Relaxed point defects in BiFeO3 (R3c)

Each is one defect in a periodic cell, named by the atoms that it adds and removes. Nearby atoms may have rearranged, and its site needn't be the most stable one. Unless it was free, the lattice is the bulk crystal's, which may come from another functional.

One O vacancy (Bi16Fe16O47), relaxed in r2SCAN+U:
79
Lattice="5.5866 9.6763 0 0 -19.3527 0 0 6.4509 -9.2713" pbc="T T T"
Bi 0.022 -12.892 -9.202
Fe 2.826 -1.591 -8.514
Fe 5.576 3.242 -8.508
Fe 2.807 8.047 -8.507
Fe 5.578 12.902 -8.519
O 1.171 -11.817 -7.581
O 1.212 -7.698 -7.558
O 3.883 -6.983 -7.619
O 0.403 -4.753 -7.602
O 4.068 -2.768 -7.563
O 1.144 -2.133 -7.643
O 3.159 0.124 -7.643
O 1.273 2.042 -7.616
O 3.921 2.719 -7.59
O 0.381 4.895 -7.635
O 4.106 6.886 -7.614
O 3.201 9.774 -7.646
Bi 0.095 -9.532 -6.974
Bi 0.041 -0.012 -6.976
Bi 2.811 -4.78 -6.921
Bi 2.795 4.829 -6.927
Fe 0.031 -12.999 -6.174
Fe 2.839 -8.068 -6.186
Fe 2.814 1.602 -6.202
Fe 5.578 6.451 -6.205
O 1.555 -9.333 -5.328
O 2.411 -6.378 -5.276
O 1.655 -3.714 -5.29
O 1.543 0.4 -5.302
O 4.483 1.031 -5.326
O 2.405 3.304 -5.29
O 4.297 5.293 -5.289
O 5.258 8.161 -5.312
O 4.492 10.769 -5.305
O 4.253 -4.371 -5.222
O 1.69 5.937 -5.227
Bi 2.816 7.998 -4.651
Bi 0.003 -16.1 -4.604
Bi 0.047 -6.451 -4.642
Bi 2.72 -1.592 -4.591
Fe 2.813 4.816 -3.857
Fe 5.549 9.689 -3.896
Fe 0.021 -9.691 -3.764
Fe 2.795 -4.817 -3.846
O 1.286 -11.011 -3.049
O 3.926 -10.235 -2.983
O 0.487 -7.867 -3.011
O 1.097 -5.297 -2.991
O 1.293 -1.166 -3.029
O 3.915 -0.583 -2.97
O 0.362 1.706 -2.987
O 4.074 3.62 -2.977
O 1.137 -15.049 -2.948
O 4.078 -5.996 -2.937
O 3.116 -3.136 -2.933
O 3.212 6.492 -2.935
Bi 0.005 -12.949 -2.288
Bi 2.811 -8.055 -2.319
Bi 2.793 1.589 -2.309
Bi 5.573 6.452 -2.322
Fe 2.801 -11.309 -1.566
Fe 0.013 -6.463 -1.59
Fe 0.006 -16.146 -1.531
Fe 2.806 -1.642 -1.532
O 2.399 -9.591 -0.691
O 1.691 -6.949 -0.679
O 1.478 -2.784 -0.655
O 2.424 0.071 -0.655
O 4.329 2.017 -0.683
O 1.683 2.672 -0.665
O 5.168 4.915 -0.666
O 1.494 -12.483 -0.649
O 4.314 -7.635 -0.633
O 5.219 -4.787 -0.603
O 4.449 -2.172 -0.629
O 4.431 7.527 -0.64
Bi 0.024 -9.674 -0.003
Bi 2.791 -4.836 -0.003
Bi 2.857 4.825 -0.025
